Relaxed structures: Pm-3m HfRu(111) on Fm-3m Cu(111)

4 cells of HfRu(111) on 13 of Cu(111), with [01-1] along [3-41]; the film is strained by −0.1% and −0.1% in the plane and +0.3% along its normal. The learned potential PET-MAD placed the film on the substrate, for up to three pairs of terminations. DFT then relaxed up to 6 Å on each side of the interface, with the rest of the substrate held and the rest of the film rigid, and the same atoms of each slab alone.

The interface (78 Cu, 28 Hf and 28 Ru atoms), relaxed in r2SCAN+rVV10:
134
Lattice="-2.5239 8.7432 0 -6.3098 -6.5574 0 0 0 38.4" pbc="T T F"
Cu -6.309 -3.648 7.217
Cu -3.785 -3.648 7.217
Cu -7.571 -1.462 7.217
Cu -5.047 -1.462 7.217
Cu -2.523 -1.462 7.217
Cu -6.309 0.724 7.217
Cu -3.785 0.724 7.217
Cu -1.261 0.724 7.217
Cu -7.571 2.909 7.217
Cu -5.047 2.909 7.217
Cu -2.523 2.909 7.217
Cu -3.785 5.095 7.217
Cu -2.523 7.281 7.217
Cu -6.31 -5.106 9.245
Cu -5.048 -2.92 9.245
Cu -6.31 -0.734 9.245
Cu -3.786 -0.734 9.245
Cu -1.262 -0.734 9.245
Cu -7.572 1.452 9.245
Cu -5.048 1.452 9.245
Cu -2.524 1.452 9.245
Cu -6.31 3.638 9.245
Cu -3.786 3.638 9.245
Cu -1.262 3.638 9.245
Cu -5.048 5.823 9.245
Cu -2.524 5.823 9.245
Cu -5.043 -4.369 11.277
Cu -6.305 -2.184 11.277
Cu -3.781 -2.184 11.277
Cu -7.567 0.002 11.277
Cu -5.043 0.002 11.277
Cu -2.519 0.002 11.277
Cu -8.829 2.188 11.277
Cu -6.305 2.188 11.277
Cu -3.781 2.188 11.277
Cu -1.257 2.188 11.277
Cu -5.043 4.374 11.277
Cu -2.519 4.374 11.277
Cu -3.781 6.559 11.277
Cu -6.304 -3.627 13.33
Cu -5.046 -1.453 13.332
Cu -2.531 -1.463 13.332
Cu -7.573 -1.447 13.306
Cu -6.318 0.741 13.307
Cu -3.774 0.721 13.317
Cu -1.261 0.763 13.315
Cu -7.58 2.933 13.338
Cu -5.07 2.931 13.329
Cu -2.555 2.917 13.318
Cu -3.799 5.104 13.335
Cu -2.531 7.292 13.308
Cu -3.791 -3.634 13.384
Cu -6.323 -0.673 15.341
Cu -1.258 -0.662 15.298
Cu -5.026 1.443 15.3
Cu -7.607 1.456 15.344
Cu -1.32 3.654 15.302
Cu -2.503 5.835 15.336
Cu -6.305 -5.035 15.399
Cu -5.054 -2.866 15.444
Cu -3.766 -0.74 15.396
Cu -2.532 1.48 15.383
Cu -3.846 3.656 15.396
Cu -5.042 5.837 15.446
Cu -6.343 3.662 15.453
Cu -6.522 -2.11 17.259
Cu -6.246 2.003 17.26
Cu -3.628 6.728 17.255
Cu -5.024 -0.094 17.415
Cu -2.468 -0.012 17.434
Cu -3.83 2.172 17.431
Cu -8.74 2.276 17.415
Cu -1.261 2.261 17.434
Cu -2.632 4.42 17.413
Cu -5.089 -4.239 17.63
Cu -3.663 -2.186 17.62
Cu -5.12 4.306 17.616
Cu -7.562 0.019 18.351
Ru -5.59 -1.768 19.428
Ru -7.022 2.601 19.432
Ru -3.762 5.753 19.429
Ru -2.527 1.476 19.455
Hf -0.669 -0.398 20.008
Hf -5.058 0.794 20.008
Hf -1.82 4.005 20.008
Hf -3.77 -3.631 20.101
Ru -6.301 -4.352 21.141
Ru -3.133 -1.08 21.143
Ru -7.558 0.011 21.097
Ru -4.406 3.282 21.143
Hf -5.66 -1.79 21.98
Hf -2.512 1.47 21.99
Hf -6.949 2.558 21.981
Hf -3.759 5.827 21.981
Ru -0.617 -0.361 22.948
Ru -5.044 0.744 22.95
Ru -1.873 4.025 22.949
Ru -3.772 -3.63 22.96
Hf -6.297 -4.356 23.827
Hf -3.139 -1.081 23.828
Hf -7.558 0.014 23.838
Hf -4.407 3.29 23.828
Ru -5.666 -1.808 24.786
Ru -2.511 1.471 24.786
Ru -6.928 2.563 24.786
Ru -3.773 5.842 24.786
Hf -3.773 -3.63 25.718
Hf -0.618 -0.351 25.718
Hf -5.035 0.742 25.718
Hf -1.88 4.021 25.718
Ru -6.295 -4.357 26.66
Ru -3.141 -1.078 26.66
Ru -7.558 0.015 26.66
Ru -4.403 3.293 26.66
Hf -5.664 -1.807 27.61
Hf -2.509 1.472 27.61
Hf -6.926 2.565 27.61
Hf -3.771 5.843 27.61
Ru -3.77 -3.627 28.541
Ru -0.615 -0.349 28.541
Ru -5.032 0.744 28.541
Ru -1.877 4.023 28.541
Hf -6.293 -4.356 29.524
Hf -3.138 -1.077 29.524
Hf -7.555 0.016 29.524
Hf -4.4 3.295 29.524
Ru -5.661 -1.803 30.287
Ru -2.506 1.476 30.287
Ru -6.923 2.569 30.287
Ru -3.768 5.847 30.287
Hf -3.767 -3.628 31.211
Hf -0.612 -0.349 31.211
Hf -5.029 0.744 31.211
Hf -1.874 4.023 31.211

The strained slab of Pm-3m HfRu(111) alone (28 Hf and 28 Ru atoms), relaxed in r2SCAN+rVV10:
56
Lattice="-2.5239 8.7432 0 -6.3098 -6.5574 0 0 0 25.6" pbc="T T F"
Ru -5.668 -1.819 6.94
Ru -2.514 1.458 6.94
Ru -6.932 2.553 6.94
Ru -3.774 5.829 6.94
Hf -3.778 -3.65 7.609
Hf -0.624 -0.371 7.609
Hf -5.041 0.722 7.609
Hf -1.885 4 7.609
Ru -6.299 -4.367 8.57
Ru -3.145 -1.089 8.57
Ru -7.562 0.004 8.57
Ru -4.407 3.283 8.57
Hf -5.67 -1.824 9.438
Hf -2.515 1.455 9.438
Hf -6.933 2.548 9.438
Hf -3.777 5.827 9.438
Ru -3.778 -3.647 10.402
Ru -0.623 -0.368 10.402
Ru -5.04 0.725 10.402
Ru -1.885 4.003 10.402
Hf -6.301 -4.374 11.307
Hf -3.147 -1.095 11.307
Hf -7.564 -0.002 11.307
Hf -4.409 3.277 11.307
Ru -5.672 -1.825 12.255
Ru -2.517 1.453 12.255
Ru -6.933 2.546 12.255
Ru -3.779 5.825 12.255
Hf -3.779 -3.647 13.186
Hf -0.624 -0.368 13.186
Hf -5.041 0.725 13.186
Hf -1.886 4.003 13.186
Ru -6.301 -4.374 14.128
Ru -3.146 -1.096 14.128
Ru -7.563 -0.003 14.128
Ru -4.408 3.276 14.128
Hf -5.669 -1.824 15.078
Hf -2.515 1.454 15.078
Hf -6.931 2.547 15.078
Hf -3.776 5.826 15.078
Ru -3.776 -3.645 16.009
Ru -0.621 -0.366 16.009
Ru -5.038 0.727 16.009
Ru -1.883 4.006 16.009
Hf -6.299 -4.373 16.992
Hf -3.144 -1.094 16.992
Hf -7.561 -0.001 16.992
Hf -4.406 3.277 16.992
Ru -5.667 -1.82 17.755
Ru -2.512 1.458 17.755
Ru -6.929 2.551 17.755
Ru -3.774 5.83 17.755
Hf -3.773 -3.645 18.68
Hf -0.618 -0.366 18.68
Hf -5.035 0.727 18.68
Hf -1.88 4.005 18.68

The interface (78 Cu, 28 Hf and 28 Ru atoms), relaxed in r2SCAN+rVV10:
134
Lattice="-2.5239 8.7432 0 -6.3098 -6.5574 0 0 0 38.4" pbc="T T F"
Cu -6.309 -3.648 7.207
Cu -3.785 -3.648 7.207
Cu -7.571 -1.462 7.207
Cu -5.047 -1.462 7.207
Cu -2.523 -1.462 7.207
Cu -6.309 0.724 7.207
Cu -3.785 0.724 7.207
Cu -1.261 0.724 7.207
Cu -7.571 2.909 7.207
Cu -5.047 2.909 7.207
Cu -2.523 2.909 7.207
Cu -3.785 5.095 7.207
Cu -2.523 7.281 7.207
Cu -6.31 -5.106 9.235
Cu -5.048 -2.92 9.235
Cu -6.31 -0.734 9.235
Cu -3.786 -0.734 9.235
Cu -1.262 -0.734 9.235
Cu -7.572 1.452 9.235
Cu -5.048 1.452 9.235
Cu -2.524 1.452 9.235
Cu -6.31 3.638 9.235
Cu -3.786 3.638 9.235
Cu -1.262 3.638 9.235
Cu -5.048 5.823 9.235
Cu -2.524 5.823 9.235
Cu -5.043 -4.369 11.268
Cu -6.305 -2.184 11.268
Cu -3.781 -2.184 11.268
Cu -7.567 0.002 11.268
Cu -5.043 0.002 11.268
Cu -2.519 0.002 11.268
Cu -8.829 2.188 11.268
Cu -6.305 2.188 11.268
Cu -3.781 2.188 11.268
Cu -1.257 2.188 11.268
Cu -5.043 4.374 11.268
Cu -2.519 4.374 11.268
Cu -3.781 6.559 11.268
Cu -6.305 -3.637 13.331
Cu -3.801 -3.636 13.319
Cu -5.042 -1.468 13.315
Cu -7.582 -1.442 13.31
Cu -2.517 -1.408 13.311
Cu -3.821 0.735 13.325
Cu -1.243 0.729 13.318
Cu -6.313 0.756 13.333
Cu -7.584 2.932 13.347
Cu -5.06 2.903 13.328
Cu -2.503 2.923 13.275
Cu -3.814 5.095 13.302
Cu -2.515 7.284 13.333
Cu -6.291 -0.706 15.289
Cu -2.533 1.468 15.254
Cu -3.718 3.563 15.291
Cu -5.088 5.944 15.289
Cu -5.056 -2.913 15.432
Cu -3.84 -0.7 15.384
Cu -1.188 -0.727 15.405
Cu -7.56 1.536 15.399
Cu -6.306 3.662 15.369
Cu -1.25 3.724 15.356
Cu -2.646 5.771 15.36
Cu -6.32 -5.056 15.456
Cu -5.063 1.489 15.546
Cu -7.639 -0.059 17.115
Cu -4.827 4.481 17.07
Cu -2.506 0.089 17.2
Cu -1.475 2.33 17.275
Cu -3.753 -2.194 17.494
Cu -6.313 -2.131 17.465
Cu -4.869 -4.357 17.551
Cu -5.193 0 17.581
Cu -6.363 -6.344 17.686
Cu -6.349 2.208 17.704
Cu -3.826 2.159 17.715
Cu -3.785 6.66 17.701
Cu -2.414 4.491 18.39
Hf -6.624 -3.797 19.493
Hf -3.398 -0.425 19.499
Hf -7.906 0.584 19.474
Hf -4.903 3.963 19.461
Ru -6 -1.229 20.32
Ru -2.863 2.109 20.344
Ru -7.312 3.141 20.346
Ru -4.125 6.429 20.401
Hf -4.147 -3.001 21.232
Hf -0.952 0.235 21.237
Hf -5.383 1.35 21.17
Hf -2.252 4.605 21.237
Ru -6.657 -3.764 22.186
Ru -3.494 -0.468 22.179
Ru -7.902 0.604 22.179
Ru -4.788 3.894 22.176
Hf -6.028 -1.202 23.097
Hf -2.879 2.068 23.104
Hf -7.281 3.157 23.11
Hf -4.132 6.434 23.122
Ru -4.137 -3.031 24.04
Ru -0.979 0.243 24.042
Ru -5.394 1.336 24.029
Ru -2.242 4.614 24.041
Hf -6.658 -3.763 24.965
Hf -3.503 -0.485 24.965
Hf -7.92 0.608 24.965
Hf -4.765 3.887 24.965
Ru -6.027 -1.213 25.897
Ru -2.872 2.066 25.897
Ru -7.289 3.158 25.897
Ru -4.134 6.437 25.897
Hf -4.132 -3.035 26.862
Hf -0.977 0.244 26.862
Hf -5.394 1.337 26.862
Hf -2.239 4.616 26.862
Ru -6.656 -3.762 27.761
Ru -3.501 -0.483 27.761
Ru -7.918 0.61 27.761
Ru -4.763 3.889 27.761
Hf -6.023 -1.213 28.73
Hf -2.868 2.066 28.73
Hf -7.285 3.159 28.73
Hf -4.13 6.438 28.73
Ru -4.13 -3.032 29.584
Ru -0.975 0.246 29.584
Ru -5.392 1.339 29.584
Ru -2.237 4.618 29.584
Hf -6.652 -3.763 30.577
Hf -3.497 -0.485 30.577
Hf -7.913 0.608 30.577
Hf -4.759 3.887 30.577
Ru -6.019 -1.214 31.23
Ru -2.864 2.065 31.23
Ru -7.28 3.158 31.23
Ru -4.126 6.436 31.23

The strained slab of Pm-3m HfRu(111) alone (28 Hf and 28 Ru atoms), relaxed in r2SCAN+rVV10:
56
Lattice="-2.5239 8.7432 0 -6.3098 -6.5574 0 0 0 25.6" pbc="T T F"
Hf -6.664 -3.767 6.95
Hf -3.509 -0.489 6.95
Hf -7.926 0.604 6.95
Hf -4.771 3.883 6.95
Ru -6.032 -1.219 7.867
Ru -2.877 2.06 7.867
Ru -7.294 3.153 7.867
Ru -4.139 6.431 7.867
Hf -4.14 -3.038 8.63
Hf -0.985 0.241 8.63
Hf -5.402 1.334 8.63
Hf -2.247 4.613 8.63
Ru -6.663 -3.765 9.607
Ru -3.509 -0.486 9.607
Ru -7.926 0.607 9.607
Ru -4.771 3.885 9.607
Hf -6.033 -1.216 10.545
Hf -2.878 2.063 10.545
Hf -7.295 3.156 10.544
Hf -4.14 6.435 10.545
Ru -4.141 -3.038 11.494
Ru -0.986 0.241 11.494
Ru -5.403 1.334 11.494
Ru -2.248 4.613 11.494
Hf -6.665 -3.767 12.41
Hf -3.51 -0.488 12.41
Hf -7.927 0.605 12.41
Hf -4.772 3.884 12.41
Ru -6.034 -1.217 13.342
Ru -2.879 2.062 13.342
Ru -7.296 3.155 13.342
Ru -4.141 6.434 13.342
Hf -4.139 -3.038 14.307
Hf -0.984 0.241 14.307
Hf -5.401 1.333 14.307
Hf -2.246 4.612 14.307
Ru -6.663 -3.765 15.206
Ru -3.508 -0.487 15.206
Ru -7.925 0.606 15.206
Ru -4.77 3.885 15.206
Hf -6.03 -1.216 16.176
Hf -2.875 2.063 16.176
Hf -7.292 3.156 16.176
Hf -4.137 6.434 16.176
Ru -4.137 -3.036 17.029
Ru -0.982 0.243 17.029
Ru -5.399 1.336 17.029
Ru -2.244 4.615 17.029
Hf -6.658 -3.767 18.022
Hf -3.503 -0.488 18.022
Hf -7.92 0.605 18.022
Hf -4.765 3.884 18.022
Ru -6.025 -1.217 18.675
Ru -2.87 2.061 18.675
Ru -7.287 3.154 18.675
Ru -4.132 6.433 18.675
